Relaxed surfaces of AlO2Cu2 (P-3m1)

Miller indices refer to the conventional cell with roughly a = 2.8 Å, c = 7.7 Å. A slab's termination, or an adsorbate's site, needn't be the most stable one. Unless it was free, the lattice is the bulk crystal's, which may come from another functional.

A (01-11) slab (6 Al, 12 Cu and 12 O atoms), relaxed in r2SCAN:
30
Lattice="2.7865 0 0 -1.3933 8.0656 0 0 0 26.6017" pbc="T T F"
O 0 6.943 6.997
Al 1.393 7.958 7.537
O 1.393 1.201 7.848
Cu 0 5.256 7.914
Cu 1.393 3.154 7.997
O 1.393 7.678 9.354
Al 1.393 0.777 9.806
Cu 0 3.869 9.964
Cu 1.393 5.868 10.088
O 0 1.943 10.286
O 1.393 0.307 11.637
Al 0 1.462 12.138
Cu 1.393 4.501 12.163
Cu 0 6.528 12.256
O 1.393 2.627 12.632
O 0 0.983 13.969
Cu 0 5.148 14.346
Cu 1.393 7.174 14.439
Al 1.393 2.148 14.464
O 0 3.303 14.964
O 1.393 1.667 16.316
Cu 1.393 5.808 16.513
Cu 0 7.807 16.638
Al 0 2.833 16.796
O 1.393 3.998 17.247
Cu 0 0.456 18.604
Cu 0 6.419 18.687
O 0 2.409 18.753
Al 1.393 3.718 19.065
O 0 4.732 19.605

A (10-10) slab (6 Al, 12 Cu and 12 O atoms), relaxed in r2SCAN:
30
Lattice="2.7865 0 0 0 7.6961 0 0 0 27.8147" pbc="T T F"
O 0 6.584 7.027
Cu 0 4.802 7.672
Al 1.393 7.413 7.831
O 0 0.883 8.474
Cu 0 2.757 8.991
O 1.393 6.669 9.517
Cu 1.393 4.697 9.715
Al 0 7.675 10.251
O 1.393 0.979 11.025
Cu 1.393 2.889 11.31
O 0 6.736 11.887
Cu 0 4.807 11.997
Al 1.393 0.003 12.691
O 0 0.974 13.497
Cu 0 2.906 13.542
Cu 1.393 4.791 14.273
O 1.393 6.722 14.318
Al 0 7.693 15.123
Cu 1.393 2.889 15.818
O 1.393 0.96 15.928
Cu 0 4.807 16.504
O 0 6.717 16.789
Al 1.393 0.021 17.564
Cu 0 2.999 18.1
O 0 1.027 18.298
Cu 1.393 4.939 18.823
O 1.393 6.813 19.341
Al 0 0.283 19.984
Cu 1.393 2.894 20.143
O 1.393 1.112 20.788
